Relaxed structures from a DFT study of these cases:
- Sn on Ga's site with added H near the interface of amorphous SiO2 on amorphous InGaZnO4
- Sn on Ga's site near the interface of amorphous SiO2 on amorphous InGaZnO4

They can include metastable forms and reference structures, such as a clean host or a free molecule. Learned potentials proposed many of the starting structures, and made any amorphous part.

A periodic cell (Ga19In20O150Si35SnZn20, net moment 1 μB), relaxed in r2SCAN:
245
Lattice="11 0 0 0 11 0 0 0 26.3236" pbc="T T T"
O 6.875 4.552 0.006
Si 9.319 10.082 0.11
O 4.745 10.3 0.073
O 7.626 9.979 0.16
O 9.767 0.555 0.443
O 6.721 1.898 0.401
O 1.545 7.479 0.511
Zn 8.841 2.151 0.619
O 4.636 3.754 0.573
Zn 0.457 5.784 0.588
Ga 6.283 0.162 0.729
O 2.15 2.506 0.727
O 2.088 10.43 0.806
In 5.406 5.809 0.943
O 9.556 6.025 1.005
O 6.649 7.481 1.166
O 9.994 9.038 1.182
In 8.641 7.564 1.933
Ga 0.917 8.727 1.9
Zn 3.007 3.883 1.971
In 1.895 1.007 2.198
O 9.055 3.242 2.188
O 1.075 4.74 2.195
O 6.074 10.79 2.492
O 4.309 5.41 2.687
Zn 4.631 9.377 2.682
O 2.708 8.457 2.824
Ga 10.698 3.624 2.87
O 10.959 7.484 3.092
O 0.737 10.256 3.139
O 6.022 2.861 3.164
O 0.466 2.033 3.344
O 3.522 10.932 3.312
O 3.16 2.542 3.433
Zn 7.876 2.494 3.487
Zn 3.671 7 3.739
O 8.169 8.542 3.71
Ga 5.574 4.526 3.788
O 7.038 5.648 3.923
Zn 0.818 5.918 3.892
Zn 7.416 10.29 3.868
In 5.046 1.216 3.989
Ga 2.259 9.843 4.139
O 8.568 0.827 4.235
O 5.143 8.227 4.241
O 10.377 4.545 4.509
In 10.649 0.615 4.662
In 9.975 8.179 4.811
O 2.425 6.151 4.942
Zn 6.835 7.41 4.885
Ga 2.569 2.227 5.157
O 6.171 10.904 5.282
O 1.768 0.577 5.387
In 8.416 4.951 5.39
O 4.786 4.598 5.453
O 7.304 3.156 5.591
O 2.675 9.019 5.7
O 10.61 9.844 5.779
O 4.276 1.906 5.909
O 8.613 6.969 5.916
Zn 5.034 9.322 5.937
O 0.208 7.008 6.133
O 10.101 1.871 6.315
O 1.883 3.563 6.285
Zn 10.881 3.659 6.318
Ga 3.174 4.987 6.281
In 7.913 1.225 6.355
Ga 1.921 7.53 6.501
Ga 5.657 3.509 6.728
O 6.201 7.936 6.928
In 2.009 10.5 7.229
O 9.457 4.758 7.315
O 3.058 6.401 7.442
Ga 10 6.632 7.522
O 8.173 10.493 7.48
Ga 4.537 0.982 7.628
O 6.16 1.837 7.64
Zn 10.042 9.834 7.638
O 4.271 10.159 7.554
O 6.603 4.908 7.669
O 4.02 3.907 7.898
Ga 7.518 8.812 7.863
O 2.788 1.256 8.229
O 1.61 8.624 8.178
Zn 10.379 1.664 8.324
Zn 5.63 6.591 8.324
O 9.217 8.133 8.348
O 0.341 0.004 8.442
Ga 2.409 3.034 8.434
O 8.505 2.188 8.514
Ga 7.985 4.016 8.583
O 0.576 3.24 8.757
O 0.351 6.154 8.804
In 2.281 6.94 9.386
Ga 6.869 1.437 9.468
O 4.349 7.62 9.511
O 6.838 9.087 9.583
O 5.093 0.695 9.724
Ga 10.779 4.652 9.668
In 4.753 9.61 9.652
Zn 4.853 4.093 9.809
O 6.644 3.294 9.927
Zn 0.957 9.642 9.917
O 8.939 4.883 9.953
O 3.155 3.037 10.238
O 6.275 6.113 10.418
O 3.468 5.547 10.583
O 2.856 10.108 10.724
In 8.453 9.498 10.795
O 10.349 10.319 10.806
In 3.18 1.118 10.925
O 7.729 0.694 10.998
O 1.374 8 11.074
Ga 7.926 5.898 11.181
O 0.552 4.965 11.33
Ga 4.757 6.709 11.294
O 9.816 2.564 11.384
Zn 2.381 4.239 11.533
O 8.989 7.336 11.629
Ga 10.602 0.916 11.724
In 7.785 2.824 11.754
O 1.305 1.593 11.932
O 4.696 8.474 12.075
O 5.75 2.59 12.343
In 0.159 6.879 12.331
Zn 10.634 3.83 12.634
O 7.614 4.76 12.604
In 2.6 8.936 12.659
O 7.604 9.437 12.766
O 3.652 1.121 13.026
O 4.57 5.754 13.101
Zn 7.963 0.352 13.206
O 9.955 0.092 13.322
O 2.175 6.869 13.405
Si 5.124 1.631 13.512
O 2.456 4.169 13.467
O 6.001 0.239 13.646
O 10.229 5.514 13.65
Zn 8.585 7.875 13.556
O 10.444 8.42 13.644
Sn 5.76 9.238 13.598
O 1.381 10.214 13.778
O 8.231 2.162 13.91
In 5.979 4.283 13.902
Si 3.108 5.625 13.907
In 1.904 1.977 13.96
Si 10.825 9.93 14.101
O 10.877 2.68 14.16
O 6.75 7.732 14.474
O 4.004 9.21 14.602
O 5.093 2.6 14.771
Si 9.448 2.54 14.934
Si 9.795 5.427 15.205
O 9.087 4.016 15.522
O 3.428 5.65 15.5
O 8.722 6.639 15.5
O 6.397 5.296 15.589
O 10.31 10.037 15.645
Si 7.081 6.7 15.724
O 2.171 1.996 15.931
O 0.095 5.615 16.126
O 9.636 1.532 16.176
Si 4.014 9.696 16.183
O 5.364 10.587 16.266
O 2.703 10.503 16.614
O 7.869 10.693 16.566
Si 9.463 10.993 16.632
Si 3.608 5.108 17.024
O 4.418 3.736 17.068
O 6.677 7.409 17.11
Si 2.466 1.038 17.158
O 4.236 8.461 17.175
Si 6.488 0.168 17.275
O 6.311 1.77 17.4
Si 0.597 5.469 17.644
O 2.12 4.93 17.659
Si 5.277 7.484 17.937
O 3.792 1.423 18.025
Si 4.974 2.527 17.952
O 4.475 6.096 17.984
O 9.976 10.754 18.138
O 1.245 1.066 18.21
O 0.549 6.963 18.279
O 10.604 4.5 18.487
O 6.364 10.528 18.756
Si 10.917 0.723 19.033
O 10.025 2.044 19.32
O 5.365 3.091 19.426
O 5.734 8.055 19.388
O 2.571 8.062 19.628
Si 1.115 7.353 19.729
Si 10.335 3.554 19.775
Si 5.823 9.593 19.948
O 0.32 0.011 20.415
O 3.12 4.023 20.418
O 4.293 9.926 20.374
O 0.123 8.381 20.488
O 1.28 5.996 20.581
O 0.66 3.473 20.69
Si 4.699 3.846 20.673
O 9.118 4.124 20.701
O 5.274 5.351 20.882
Si 3.29 8.779 20.901
Si 1.766 4.552 21.096
Si 0.577 9.708 21.317
O 6.699 9.786 21.279
O 2.132 9.524 21.743
O 4.019 7.618 21.777
O 4.936 2.998 22.027
Si 5.014 6.385 22.099
Si 8.811 3.965 22.285
O 6.47 6.964 22.443
O 7.519 3.035 22.52
O 1.935 4.696 22.689
O 10.768 9.854 22.683
Si 6.715 10.365 22.814
O 6.043 0.835 22.894
O 8.883 8.044 22.86
Si 6.089 2.434 23.004
O 10.143 3.412 23.011
O 8.53 5.409 23.026
O 8.29 10.605 23.147
Si 7.846 6.88 23.243
O 4.387 5.532 23.353
Si 9.409 9.483 23.426
Si 2.925 5.043 23.904
O 6.037 9.359 23.855
O 5.768 2.905 24.522
Si 10.56 3.426 24.584
O 2.364 6.34 24.715
O 0.731 2.338 24.817
O 2.963 3.683 24.795
O 7.577 6.92 24.85
O 9.718 9.428 25.001
O 2.986 0.914 25.126
O 2.834 9.078 25.075
O 10.902 4.918 25.174
O 9.127 3.159 25.336
Si 2.238 2.357 25.434
In 8.705 5.259 25.656
Si 2.75 7.567 25.707
In 6.179 8.453 25.659
Si 3.147 10.467 25.9
Si 5.942 3.217 26.1
O 4.303 7.274 26.19

A periodic cell (Ga19In20O150Si35SnZn20, charge +1), relaxed in r2SCAN:
245
Lattice="11 0 0 0 11 0 0 0 26.3236" pbc="T T T"
O 6.883 4.545 0.015
Si 9.324 10.089 0.117
O 4.739 10.284 0.101
O 7.63 9.97 0.178
O 6.718 1.893 0.411
O 9.764 0.557 0.483
O 1.553 7.47 0.518
Zn 8.838 2.156 0.614
O 4.642 3.755 0.58
Zn 0.453 5.784 0.583
Ga 6.285 0.155 0.731
O 2.157 2.498 0.734
O 2.08 10.41 0.817
In 5.41 5.803 0.931
O 9.548 6.027 1
O 6.632 7.488 1.174
O 10.006 9.038 1.18
In 8.63 7.577 1.898
Ga 0.93 8.735 1.883
Zn 3.017 3.875 1.965
In 1.897 1.002 2.198
O 9.064 3.239 2.194
O 1.08 4.736 2.196
O 6.074 10.789 2.5
O 4.322 5.411 2.689
Zn 4.634 9.377 2.674
O 2.735 8.457 2.823
Ga 10.707 3.621 2.87
O 10.988 7.487 3.088
O 0.744 10.251 3.148
O 6.027 2.851 3.177
O 3.523 10.934 3.32
O 0.48 2.035 3.356
O 3.168 2.545 3.44
Zn 7.88 2.486 3.476
Zn 3.686 6.997 3.742
O 8.176 8.542 3.688
Ga 5.575 4.518 3.789
O 7.037 5.637 3.926
Zn 0.835 5.917 3.879
Zn 7.426 10.289 3.86
In 5.049 1.209 3.997
Ga 2.268 9.833 4.136
O 8.57 0.829 4.239
O 5.155 8.231 4.257
O 10.384 4.544 4.51
In 10.654 0.614 4.66
In 9.983 8.175 4.787
O 2.435 6.149 4.944
Zn 6.849 7.409 4.871
Ga 2.569 2.219 5.157
O 6.19 10.902 5.289
O 1.763 0.573 5.399
In 8.423 4.946 5.381
O 4.789 4.59 5.455
O 7.311 3.159 5.6
O 2.664 9.018 5.704
O 10.554 9.85 5.771
O 4.273 1.893 5.914
O 8.614 6.966 5.886
Zn 5.054 9.322 5.948
O 0.209 7.017 6.123
O 10.107 1.871 6.313
O 1.888 3.558 6.29
Zn 10.885 3.659 6.315
Ga 3.18 4.984 6.283
In 7.92 1.225 6.354
Ga 1.922 7.524 6.499
Ga 5.665 3.513 6.733
O 6.215 7.943 6.953
In 2.015 10.497 7.234
O 9.46 4.766 7.305
O 3.052 6.396 7.445
Ga 10.003 6.635 7.507
O 8.158 10.52 7.534
Ga 4.537 0.981 7.636
O 6.162 1.838 7.634
Zn 10.034 9.842 7.638
O 4.274 10.156 7.553
O 6.604 4.914 7.674
O 4.025 3.904 7.899
Ga 7.521 8.824 7.89
O 2.785 1.253 8.236
O 1.609 8.626 8.179
Zn 10.383 1.667 8.322
Zn 5.651 6.597 8.348
O 9.222 8.134 8.323
O 0.34 0.003 8.439
Ga 2.41 3.034 8.428
O 8.513 2.203 8.501
Ga 7.986 4.021 8.584
O 0.578 3.246 8.753
O 0.356 6.158 8.79
Ga 6.876 1.435 9.445
In 2.281 6.946 9.384
O 4.35 7.626 9.515
O 6.842 9.069 9.614
O 5.089 0.692 9.708
Ga 10.778 4.662 9.658
In 4.756 9.611 9.661
Zn 4.856 4.083 9.816
O 6.648 3.289 9.921
O 8.941 4.903 9.938
Zn 0.942 9.64 9.919
O 3.152 3.039 10.235
O 6.267 6.103 10.415
O 3.462 5.551 10.574
O 2.855 10.107 10.721
In 8.427 9.542 10.844
O 10.336 10.325 10.806
In 3.163 1.119 10.916
O 7.714 0.685 10.968
O 1.371 8.003 11.07
Ga 7.923 5.892 11.183
O 0.543 4.972 11.322
Ga 4.753 6.706 11.299
O 9.8 2.561 11.381
Zn 2.372 4.245 11.526
O 8.964 7.344 11.637
Ga 10.591 0.92 11.733
In 7.77 2.787 11.761
O 1.294 1.596 11.923
O 4.703 8.481 12.072
O 5.736 2.583 12.328
In 0.156 6.885 12.331
Zn 10.612 3.839 12.624
O 7.614 4.738 12.59
In 2.603 8.936 12.662
O 7.611 9.452 12.82
O 3.636 1.118 13.011
O 4.572 5.753 13.087
O 9.951 0.09 13.327
Zn 7.966 0.337 13.35
O 2.182 6.872 13.389
Si 5.106 1.629 13.499
O 2.453 4.173 13.456
O 5.982 0.237 13.637
O 10.226 5.521 13.644
Zn 8.582 7.858 13.575
O 10.442 8.42 13.64
Sn 5.75 9.236 13.614
O 1.378 10.211 13.761
O 8.225 2.168 13.929
In 5.979 4.277 13.9
Si 3.111 5.626 13.901
In 1.899 1.99 13.957
O 10.869 2.686 14.144
Si 10.828 9.927 14.105
O 6.713 7.702 14.453
O 3.989 9.209 14.592
O 5.074 2.6 14.755
Si 9.454 2.553 14.944
Si 9.794 5.442 15.203
O 9.092 4.029 15.524
O 3.435 5.649 15.488
O 8.707 6.653 15.469
O 6.405 5.277 15.588
O 10.316 10.04 15.647
Si 7.064 6.692 15.716
O 2.157 1.998 15.925
O 0.086 5.644 16.127
O 9.651 1.537 16.174
Si 4.004 9.693 16.181
O 5.369 10.566 16.249
O 7.869 10.709 16.531
Si 9.466 -0.001 16.634
O 2.697 10.508 16.599
Si 3.603 5.104 17.018
O 4.41 3.731 17.057
O 6.663 7.411 17.094
Si 2.454 1.039 17.154
O 4.221 8.454 17.167
Si 6.487 0.163 17.262
O 6.297 1.764 17.386
O 2.112 4.929 17.642
Si 0.593 5.48 17.646
Si 4.965 2.525 17.948
Si 5.266 7.483 17.933
O 3.782 1.421 18.017
O 4.471 6.091 17.976
O 9.957 10.761 18.143
O 1.231 1.059 18.201
O 0.556 6.97 18.285
O 10.599 4.509 18.484
O 6.376 10.518 18.74
Si 10.906 0.728 19.037
O 10.019 2.054 19.317
O 5.361 3.092 19.419
O 5.733 8.054 19.379
O 2.579 8.064 19.633
Si 1.122 7.357 19.737
Si 10.332 3.563 19.774
Si 5.829 9.593 19.94
O 0.31 0.017 20.418
O 3.121 4.022 20.417
O 4.3 9.932 20.364
O 0.13 8.385 20.494
O 1.288 6 20.588
O 0.658 3.477 20.685
Si 4.7 3.85 20.669
O 9.121 4.138 20.71
O 5.272 5.356 20.878
Si 3.297 8.789 20.901
Si 1.767 4.551 21.096
Si 0.582 9.716 21.319
O 6.702 9.784 21.275
O 2.14 9.539 21.74
O 4.028 7.63 21.782
O 4.943 3.005 22.025
Si 5.015 6.388 22.097
Si 8.817 3.969 22.291
O 6.474 6.959 22.449
O 7.525 3.039 22.529
O 1.935 4.684 22.692
O 10.777 9.856 22.689
Si 6.717 10.368 22.807
O 6.046 0.837 22.89
O 8.889 8.045 22.876
Si 6.094 2.436 23.001
O 10.15 3.412 23.015
O 8.537 5.407 23.055
O 8.292 10.607 23.144
Si 7.848 6.882 23.251
O 4.386 5.534 23.352
Si 9.415 9.49 23.426
Si 2.928 5.033 23.902
O 6.037 9.369 23.858
O 5.772 2.901 24.525
Si 10.565 3.418 24.586
O 2.363 6.323 24.726
O 0.732 2.329 24.83
O 2.969 3.673 24.799
O 7.571 6.924 24.86
O 9.723 9.451 25.005
O 2.988 0.901 25.144
O 2.835 9.068 25.081
O 10.904 4.909 25.184
O 9.128 3.153 25.335
Si 2.242 2.349 25.437
In 8.708 5.255 25.639
Si 2.753 7.554 25.706
In 6.175 8.451 25.65
Si 3.144 10.453 25.909
Si 5.945 3.213 26.1
O 4.307 7.266 26.189

A periodic cell (Ga19In20O150Si35SnZn20, charge +1), relaxed in r2SCAN:
245
Lattice="11 0 0 0 11 0 0 0 26.3236" pbc="T T T"
O 6.893 4.542 0.014
Si 9.334 10.084 0.123
O 4.755 10.28 0.089
O 7.64 9.966 0.185
O 6.73 1.888 0.417
O 9.778 0.551 0.484
O 1.561 7.467 0.52
Zn 8.85 2.149 0.614
O 4.653 3.75 0.582
Zn 0.462 5.779 0.586
Ga 6.293 0.151 0.735
O 2.168 2.495 0.735
O 2.098 10.41 0.818
In 5.417 5.798 0.934
O 9.557 6.022 1.001
O 6.64 7.482 1.176
O 10.014 9.032 1.187
In 8.637 7.57 1.899
Ga 0.935 8.725 1.89
Zn 3.022 3.871 1.969
In 1.904 0.997 2.198
O 9.068 3.234 2.193
O 1.085 4.731 2.199
O 6.075 10.781 2.502
O 4.324 5.405 2.69
Zn 4.638 9.37 2.685
O 2.74 8.451 2.829
Ga 10.711 3.615 2.87
O 10.993 7.479 3.093
O 0.749 10.244 3.147
O 6.027 2.843 3.179
O 3.527 10.927 3.326
O 0.482 2.027 3.353
O 3.168 2.538 3.441
Zn 7.881 2.482 3.473
Zn 3.688 6.989 3.748
O 8.18 8.536 3.687
Ga 5.575 4.511 3.792
O 7.038 5.628 3.926
Zn 0.837 5.908 3.885
Zn 7.429 10.283 3.859
In 5.052 1.202 4.002
Ga 2.269 9.829 4.141
O 8.572 0.825 4.237
O 5.158 8.222 4.267
O 10.387 4.535 4.511
In 10.656 0.607 4.655
In 9.985 8.169 4.79
O 2.437 6.14 4.949
Zn 6.854 7.402 4.873
Ga 2.566 2.211 5.158
O 6.196 10.895 5.29
O 1.76 0.564 5.399
In 8.425 4.938 5.38
O 4.789 4.582 5.459
O 7.311 3.153 5.6
O 2.655 9.01 5.708
O 10.546 9.847 5.774
O 4.268 1.884 5.913
O 8.614 6.957 5.881
Zn 5.064 9.315 5.956
O 0.21 7.011 6.125
O 10.113 1.86 6.313
O 1.886 3.551 6.29
Zn 10.884 3.651 6.318
Ga 3.179 4.974 6.288
In 7.925 1.218 6.352
Ga 1.923 7.514 6.504
Ga 5.666 3.506 6.734
O 6.219 7.938 6.968
In 2.002 10.487 7.237
O 9.463 4.763 7.305
O 3.055 6.387 7.449
Ga 10.005 6.627 7.508
Ga 4.525 0.972 7.636
O 6.155 1.827 7.623
Zn 10.023 9.837 7.639
O 4.269 10.146 7.552
O 8.146 10.518 7.551
O 6.602 4.906 7.679
O 4.023 3.891 7.904
Ga 7.522 8.816 7.912
O 2.771 1.243 8.229
O 1.612 8.617 8.187
Zn 10.38 1.659 8.326
O 9.224 8.125 8.318
Ga 2.408 3.023 8.434
Zn 5.655 6.586 8.354
O 8.512 2.205 8.481
O 0.329 10.989 8.454
Ga 7.985 4.017 8.591
O 0.577 3.237 8.759
O 0.361 6.152 8.791
Ga 6.867 1.43 9.415
In 2.286 6.937 9.389
O 4.356 7.614 9.523
O 6.841 9.051 9.637
O 5.071 0.688 9.697
Ga 10.782 4.659 9.657
In 4.755 9.604 9.656
Zn 4.857 4.068 9.822
O 6.648 3.275 9.925
O 8.947 4.892 9.94
Zn 0.932 9.627 9.928
O 3.148 3.025 10.242
O 6.274 6.082 10.43
O 3.463 5.54 10.582
O 2.855 10.094 10.728
O 10.339 10.309 10.846
O 7.694 0.672 10.912
In 3.166 1.106 10.931
In 8.404 9.586 10.875
O 1.37 7.989 11.075
Ga 7.928 5.859 11.2
O 0.536 4.956 11.33
Ga 4.761 6.692 11.303
O 9.792 2.524 11.409
Zn 2.366 4.236 11.53
O 8.959 7.319 11.662
Ga 10.602 0.898 11.775
In 7.759 2.712 11.773
O 1.302 1.584 11.947
O 4.713 8.47 12.076
O 5.732 2.554 12.337
In 0.153 6.873 12.335
Zn 10.583 3.83 12.626
O 7.632 4.681 12.591
In 2.609 8.918 12.662
O 7.636 9.466 12.87
O 3.64 1.091 13.029
O 4.586 5.739 13.091
O 9.968 0.072 13.378
O 2.193 6.856 13.389
Si 5.107 1.609 13.515
O 2.47 4.161 13.461
Zn 7.995 0.292 13.582
Zn 8.591 7.838 13.582
Sn 5.756 9.217 13.619
O 5.991 0.223 13.671
O 10.232 5.51 13.656
O 10.453 8.399 13.668
O 1.396 10.181 13.778
In 5.992 4.258 13.901
Si 3.125 5.615 13.904
In 1.915 2.005 13.972
O 8.237 2.155 13.983
Si 10.851 9.899 14.136
O 10.881 2.691 14.154
O 6.711 7.669 14.441
O 4.003 9.19 14.604
O 5.075 2.589 14.764
Si 9.481 2.555 14.976
Si 9.809 5.442 15.218
O 3.449 5.639 15.493
O 8.713 6.646 15.476
O 9.12 4.027 15.56
O 6.421 5.252 15.593
Si 7.069 6.673 15.714
O 10.345 10.02 15.683
O 2.156 1.991 15.943
O 0.103 5.661 16.135
O 9.699 1.531 16.198
Si 4.016 9.68 16.19
O 5.385 10.547 16.262
O 7.889 10.727 16.497
O 2.712 10.501 16.602
Si 9.493 10.994 16.653
Si 3.614 5.096 17.023
O 4.415 3.719 17.065
O 6.667 7.405 17.085
Si 2.461 1.026 17.166
O 4.227 8.445 17.182
Si 6.507 0.156 17.261
O 6.304 1.753 17.391
O 2.123 4.929 17.648
Si 0.607 5.488 17.653
Si 5.279 7.474 17.937
O 3.789 1.411 18.029
Si 4.972 2.515 17.957
O 4.487 6.079 17.981
O 1.237 1.027 18.214
O 9.945 10.756 18.173
O 0.576 6.977 18.294
O 10.609 4.518 18.488
O 6.427 10.5 18.735
Si 10.909 0.724 19.056
O 10.033 2.06 19.318
O 5.375 3.083 19.424
O 5.758 8.044 19.379
O 2.603 8.069 19.635
Si 1.148 7.361 19.744
Si 10.343 3.57 19.776
Si 5.863 9.583 19.937
O 0.305 0.023 20.444
O 3.134 4.008 20.421
O 4.334 9.933 20.353
O 0.159 8.389 20.504
O 1.317 6.002 20.591
O 0.669 3.482 20.686
Si 4.713 3.844 20.674
O 9.132 4.142 20.713
O 5.277 5.353 20.879
Si 3.325 8.798 20.898
Si 1.784 4.549 21.099
Si 0.605 9.719 21.333
O 6.731 9.776 21.274
O 2.17 9.559 21.733
O 4.051 7.638 21.783
O 4.959 3.001 22.031
Si 5.028 6.388 22.097
Si 8.831 3.968 22.295
O 6.491 6.952 22.446
O 7.54 3.038 22.532
O 1.949 4.681 22.694
O 10.811 9.838 22.711
Si 6.746 10.364 22.805
O 6.07 0.831 22.885
O 8.905 8.04 22.878
Si 6.111 2.43 23.004
O 10.165 3.41 23.016
O 8.552 5.404 23.063
O 8.322 10.604 23.137
Si 7.862 6.88 23.254
O 4.397 5.537 23.354
Si 9.437 9.482 23.432
Si 2.94 5.033 23.905
O 6.069 9.364 23.857
O 5.786 2.889 24.528
Si 10.578 3.415 24.588
O 2.372 6.322 24.727
O 0.747 2.326 24.829
O 2.983 3.672 24.801
O 7.582 6.922 24.863
O 9.73 9.44 25.012
O 3.001 0.9 25.142
O 2.845 9.065 25.082
O 10.916 4.905 25.187
O 9.141 3.148 25.335
Si 2.255 2.347 25.438
In 8.718 5.25 25.639
Si 2.761 7.552 25.709
In 6.185 8.449 25.653
Si 3.157 10.452 25.908
Si 5.957 3.207 26.103
O 4.315 7.263 26.192

A periodic cell (Ga19In20O150Si35SnZn20, charge +1), relaxed in HSE06:
245
Lattice="11 0 0 0 11 0 0 0 26.3236" pbc="T T T"
O 6.875 4.56 0.006
O 4.756 10.316 0.02
Si 9.316 10.089 0.094
O 7.626 9.972 0.18
O 9.761 0.557 0.42
O 6.712 1.902 0.412
O 1.556 7.495 0.517
Zn 8.844 2.158 0.564
O 4.645 3.768 0.562
Zn 0.433 5.812 0.578
Ga 6.273 0.161 0.713
O 2.161 2.499 0.717
O 2.131 10.442 0.812
In 5.391 5.809 0.913
O 9.527 6.058 0.987
O 6.63 7.476 1.123
O 9.998 9.053 1.168
In 8.606 7.614 1.849
Ga 0.93 8.732 1.897
Zn 3.005 3.871 1.958
In 1.902 1.007 2.188
O 9.066 3.226 2.16
O 1.055 4.736 2.183
O 6.042 10.784 2.477
O 4.321 5.415 2.678
Zn 4.609 9.387 2.715
O 2.73 8.466 2.839
Ga 10.696 3.611 2.853
O 10.994 7.494 3.088
O 0.746 10.259 3.117
O 5.999 2.838 3.2
O 0.458 2.018 3.323
O 3.133 2.538 3.43
Zn 7.86 2.49 3.424
O 3.506 10.941 3.352
O 8.163 8.548 3.643
Ga 5.546 4.508 3.795
Zn 3.667 6.994 3.753
Zn 7.418 10.304 3.83
O 7.013 5.606 3.923
Zn 0.819 5.907 3.869
In 5.032 1.202 4.006
Ga 2.237 9.845 4.146
O 8.549 0.852 4.22
O 5.143 8.223 4.279
O 10.359 4.529 4.492
In 10.627 0.622 4.633
Zn 6.847 7.397 4.824
In 9.953 8.158 4.76
O 2.412 6.143 4.948
Ga 2.538 2.202 5.148
O 6.189 10.906 5.269
O 1.716 0.563 5.395
In 8.415 4.944 5.36
O 4.755 4.575 5.46
O 7.292 3.179 5.617
O 2.597 9.02 5.711
O 10.483 9.853 5.706
O 8.584 6.958 5.83
O 4.232 1.868 5.891
Zn 5.087 9.324 5.965
O 0.178 7.033 6.118
In 7.903 1.242 6.332
O 10.084 1.861 6.297
O 1.859 3.55 6.261
Zn 10.858 3.652 6.305
Ga 3.144 4.968 6.287
Ga 1.893 7.516 6.502
Ga 5.654 3.534 6.738
O 6.218 7.965 7.001
In 1.977 10.489 7.233
O 9.438 4.789 7.288
O 2.997 6.376 7.449
Ga 9.993 6.636 7.502
O 4.248 10.16 7.538
O 8.132 10.545 7.52
Ga 4.486 0.988 7.611
O 6.113 1.843 7.606
Zn 10 9.845 7.575
O 6.568 4.914 7.705
O 3.98 3.877 7.896
Ga 7.516 8.856 7.921
O 2.734 1.242 8.193
O 1.605 8.627 8.194
Zn 10.346 1.658 8.313
O 9.209 8.137 8.275
Ga 2.377 3.008 8.44
Zn 5.689 6.622 8.391
O 0.292 10.977 8.434
O 8.474 2.226 8.459
Ga 7.965 4.029 8.586
O 0.55 3.245 8.745
O 0.345 6.166 8.79
Ga 6.814 1.469 9.387
In 2.278 6.951 9.384
O 4.339 7.636 9.536
Ga 10.773 4.672 9.648
O 6.832 9.107 9.64
In 4.726 9.625 9.625
O 5.027 0.703 9.68
Zn 4.816 4.05 9.8
O 6.618 3.293 9.927
O 8.941 4.879 9.934
Zn 0.895 9.627 9.929
O 3.109 3.005 10.244
O 6.297 6.146 10.437
O 3.476 5.54 10.563
O 2.851 10.102 10.74
O 7.651 0.713 10.859
In 8.359 9.695 10.882
O 10.312 10.334 10.865
In 3.164 1.104 10.975
O 1.356 7.981 11.076
Ga 7.936 5.847 11.203
O 0.523 4.953 11.324
Ga 4.763 6.699 11.297
O 9.781 2.493 11.447
Zn 2.358 4.258 11.519
O 8.977 7.281 11.685
Ga 10.612 0.89 11.84
In 7.752 2.684 11.771
O 1.31 1.567 11.997
O 4.698 8.461 12.101
O 5.744 2.536 12.347
In 0.132 6.87 12.334
Zn 10.563 3.828 12.627
O 7.625 4.649 12.572
In 2.6 8.897 12.647
O 7.624 9.489 12.864
O 3.649 1.115 13.055
O 4.593 5.732 13.082
O 9.972 0.041 13.422
O 2.204 6.847 13.372
Si 5.125 1.608 13.532
O 2.488 4.165 13.452
Zn 8.586 7.851 13.561
Sn 5.753 9.216 13.616
O 5.992 0.216 13.699
Zn 8.004 0.267 13.74
O 10.243 5.498 13.666
O 10.449 8.377 13.693
O 1.401 10.124 13.785
In 6.001 4.261 13.889
Si 3.138 5.618 13.897
In 1.938 2.055 13.994
O 8.263 2.145 14.008
O 10.897 2.694 14.16
Si 10.864 9.866 14.165
O 6.738 7.705 14.46
O 4.028 9.197 14.619
O 5.107 2.601 14.766
Si 9.507 2.555 14.991
Si 9.822 5.44 15.224
O 3.454 5.638 15.484
O 8.724 6.635 15.479
O 9.145 4.023 15.579
O 6.426 5.272 15.561
Si 7.089 6.68 15.711
O 10.36 10.001 15.712
O 2.148 1.965 15.959
O 0.113 5.675 16.136
O 9.741 1.525 16.203
Si 4.042 9.682 16.198
O 5.399 10.562 16.278
O 7.903 10.765 16.476
O 2.736 10.491 16.619
Si 9.514 10.995 16.663
Si 3.623 5.109 17.017
O 4.409 3.724 17.066
O 6.696 7.39 17.092
Si 2.468 1.01 17.18
O 4.265 8.448 17.181
Si 6.522 0.173 17.265
O 6.305 1.764 17.41
O 2.133 4.96 17.644
Si 0.616 5.508 17.652
Si 5.308 7.472 17.934
O 3.79 1.419 18.036
Si 4.967 2.524 17.962
O 4.506 6.085 17.966
O 1.253 0.985 18.234
O 9.939 10.761 18.187
O 0.575 6.994 18.291
O 10.621 4.534 18.482
O 6.467 10.499 18.728
Si 10.913 0.723 19.065
O 10.056 2.073 19.296
O 5.361 3.098 19.426
O 5.785 8.049 19.372
O 2.603 8.091 19.619
Si 1.155 7.377 19.736
Si 10.346 3.582 19.761
Si 5.883 9.588 19.923
O 4.352 9.937 20.324
O 3.122 3.999 20.446
O 0.276 0.034 20.466
O 0.171 8.4 20.503
O 1.336 6.017 20.573
O 0.657 3.507 20.687
Si 4.702 3.847 20.681
O 9.12 4.135 20.683
O 5.254 5.359 20.876
Si 3.331 8.818 20.875
Si 1.775 4.566 21.101
Si 0.613 9.727 21.335
O 6.74 9.793 21.259
O 2.185 9.592 21.705
O 4.046 7.658 21.762
O 4.966 3.003 22.029
Si 5.01 6.402 22.085
Si 8.824 3.982 22.266
O 6.471 6.958 22.435
O 7.541 3.049 22.517
O 1.921 4.717 22.693
O 10.836 9.812 22.724
O 8.892 8.049 22.843
Si 6.771 10.378 22.786
O 6.093 0.841 22.882
Si 6.121 2.438 22.997
O 10.155 3.436 22.995
O 8.542 5.422 23.005
O 8.35 10.617 23.097
Si 7.854 6.886 23.22
O 4.366 5.562 23.339
Si 9.439 9.477 23.41
O 6.11 9.375 23.839
Si 2.917 5.059 23.9
O 5.794 2.899 24.519
Si 10.559 3.458 24.566
O 2.359 6.343 24.731
O 0.723 2.371 24.824
O 2.962 3.696 24.789
O 7.583 6.921 24.828
O 9.694 9.42 24.993
O 2.968 0.923 25.107
O 2.828 9.088 25.07
O 10.881 4.944 25.17
O 9.123 3.191 25.309
Si 2.234 2.369 25.421
In 8.696 5.274 25.637
In 6.183 8.454 25.622
Si 2.75 7.581 25.702
Si 3.153 10.482 25.879
Si 5.95 3.223 26.091
O 4.303 7.285 26.178
